Relaxed structures from a DFT study of one CO molecule on free-standing graphene with a six-atom hole (one ring) whose 6 rim atoms are replaced by N

They can include metastable forms, forms that only their symmetry keeps from distorting, and reference structures, such as a clean host or a free molecule. Many lattices were held, and may come from another functional. Learned potentials proposed many of the starting structures, and made any amorphous part.

A sheet (61 C, 6 N and 1 O atoms), relaxed in r2SCAN+rVV10:
68
Lattice="14.7365 0 0 -7.3683 12.7622 0 0 0 14" pbc="T T F"
C 6.12 0.736 5.897
C 8.592 0.736 5.9
C 3.606 0.772 5.894
C 11.106 0.772 5.901
N 2.446 1.448 5.893
C 4.875 1.441 5.896
C 7.356 1.44 5.899
C 9.836 1.441 5.901
N 12.265 1.448 5.898
C 2.439 2.79 5.894
C 12.272 2.79 5.896
N -0.013 2.868 5.887
C 4.885 2.857 5.897
C 7.356 2.866 5.898
C 9.826 2.857 5.899
C -1.178 3.533 5.893
C 1.152 3.533 5.892
C 3.654 3.555 5.895
C 6.126 3.573 5.897
C 8.585 3.573 5.899
C 11.058 3.555 5.898
C -1.234 4.967 5.896
C 1.208 4.968 5.896
C 3.665 4.986 5.896
C 6.128 4.991 5.896
C 8.583 4.991 5.897
C 11.046 4.986 5.897
C -2.467 5.693 5.897
C -0.013 5.685 5.896
C 2.441 5.693 5.896
C 4.893 5.704 5.896
C 7.355 5.703 5.895
C 9.817 5.704 5.896
C -2.475 7.116 5.895
C -0.013 7.117 5.896
C 2.449 7.115 5.896
C 4.901 7.127 5.895
C 7.355 7.135 5.893
C 9.809 7.127 5.894
C -3.703 7.834 5.893
C -1.24 7.829 5.896
C 1.214 7.829 5.896
C 3.677 7.834 5.895
C 6.134 7.852 5.892
C 8.576 7.853 5.891
C -1.243 9.247 5.896
C 1.217 9.247 5.897
C -3.715 9.265 5.891
C 3.689 9.264 5.895
C 6.19 9.286 5.886
C 8.52 9.286 5.882
C -4.93 10.03 5.886
C -2.484 9.963 5.894
C -0.013 9.954 5.897
C 2.457 9.963 5.897
C 4.903 10.029 5.894
N 7.355 9.951 5.873
N -4.922 11.372 5.886
C -2.494 11.379 5.894
C -0.013 11.38 5.898
C 2.468 11.379 5.899
N 4.897 11.371 5.901
C -3.763 12.048 5.892
C 3.738 12.048 5.901
C -1.249 12.084 5.897
C 1.224 12.084 5.899
O 0.032 0.335 8.048
C 7.726 12.012 8.127

A sheet (61 C, 6 N and 1 O atoms), relaxed in r2SCAN+rVV10:
68
Lattice="14.7365 0 0 -7.3683 12.7622 0 0 0 14" pbc="T T F"
C 6.104 0.709 6.636
C 8.547 0.706 6.605
C 10.96 0.69 6.631
C 7.33 1.422 6.632
C 9.775 1.417 6.628
C -0.037 11.341 6.632
C 2.408 11.347 6.628
C -1.263 12.054 6.636
C 1.181 12.057 6.606
C 3.593 12.075 6.631
C 3.61 0.743 6.658
N 2.459 1.432 6.665
C 4.874 1.418 6.657
N 0.047 2.821 6.708
C 2.471 2.771 6.686
C 4.901 2.839 6.679
C 7.359 2.84 6.669
C 9.824 2.818 6.694
C 11.121 3.444 6.745
C 1.19 3.509 6.709
C 3.679 3.546 6.699
C 8.604 3.54 6.698
C 6.138 3.556 6.69
C 11.093 4.899 6.748
C 1.244 4.952 6.733
C 3.696 4.977 6.725
C 6.145 4.978 6.722
C 8.604 4.962 6.728
C 0.012 5.642 6.743
C 9.855 5.64 6.739
C 2.474 5.691 6.735
C 4.922 5.697 6.735
C 7.381 5.685 6.733
C -2.447 7.065 6.736
C 0.012 7.077 6.733
C 2.486 7.122 6.739
C 7.38 7.12 6.743
C 9.841 7.071 6.735
C -3.67 7.784 6.725
C -1.22 7.784 6.722
C 1.238 7.8 6.728
C 8.614 7.809 6.734
C 3.727 7.865 6.748
C -3.686 9.216 6.699
C -1.228 9.206 6.69
C 1.238 9.222 6.698
C 3.753 9.318 6.745
C 8.559 9.253 6.71
C -2.464 9.923 6.68
C -0.007 9.922 6.669
C 2.459 9.944 6.694
N 7.421 9.941 6.708
C -4.894 9.99 6.687
N -4.908 11.328 6.666
C -2.493 11.344 6.657
C -3.757 12.018 6.658
N 12.241 1.205 6.755
C 12.35 2.682 6.771
C -1.144 3.45 6.751
C -1.21 4.905 6.755
C -2.433 5.626 6.753
C 4.936 7.136 6.753
C 6.16 7.858 6.755
C 6.224 9.314 6.751
C 4.987 10.08 6.771
N 4.875 11.562 6.754
C 5.757 12.759 7.005
O 14.247 -0.001 7.394

A sheet (61 C, 6 N and 1 O atoms), relaxed in r2SCAN+rVV10:
68
Lattice="14.7365 0 0 -7.3683 12.7622 0 0 0 14" pbc="T T F"
C 3.619 0.742 5.888
C 6.133 0.706 5.891
C 8.605 0.706 5.892
C 11.12 0.743 5.887
N 2.46 1.419 5.889
C 4.888 1.411 5.89
C 7.369 1.41 5.892
C 9.85 1.411 5.891
N 12.279 1.419 5.881
N 0.001 2.839 5.88
C 2.453 2.76 5.889
C 4.899 2.827 5.891
C 7.369 2.836 5.892
C 9.839 2.827 5.891
C 12.285 2.76 5.885
C -1.164 3.504 5.884
C 1.166 3.504 5.887
C 3.667 3.526 5.891
C 6.139 3.543 5.892
C 8.599 3.543 5.892
C 11.071 3.526 5.889
C -1.22 4.938 5.889
C 1.222 4.938 5.891
C 3.679 4.956 5.891
C 6.142 4.962 5.892
C 8.596 4.962 5.892
C 11.059 4.956 5.891
C -2.453 5.663 5.891
C 0.001 5.655 5.891
C 2.454 5.663 5.892
C 4.907 5.675 5.892
C 7.369 5.673 5.892
C 9.831 5.675 5.891
C -2.462 7.086 5.891
C 0 7.087 5.892
C 2.463 7.086 5.892
C 4.915 7.097 5.891
C 7.369 7.106 5.89
C 9.823 7.098 5.89
C -3.69 7.805 5.89
C -1.227 7.799 5.892
C 1.228 7.799 5.892
C 3.691 7.804 5.891
C 6.148 7.822 5.889
C 8.59 7.823 5.889
C -3.702 9.235 5.889
C -1.229 9.217 5.892
C 1.23 9.217 5.892
C 3.702 9.234 5.89
C 6.203 9.256 5.885
C 8.534 9.257 5.883
C -2.47 9.934 5.89
C 0.001 9.924 5.892
C 2.471 9.933 5.891
N 7.368 9.921 5.877
C -4.916 10 5.883
C 4.916 9.999 5.888
N -4.908 11.342 5.879
C -2.48 11.35 5.89
C 2.482 11.35 5.891
N 4.911 11.341 5.89
C 0.001 11.35 5.892
C -3.749 12.018 5.886
C 3.752 12.018 5.889
C -1.235 12.055 5.891
C 1.237 12.055 5.891
O 14.606 0.214 7.994
C 7.793 11.995 8.123
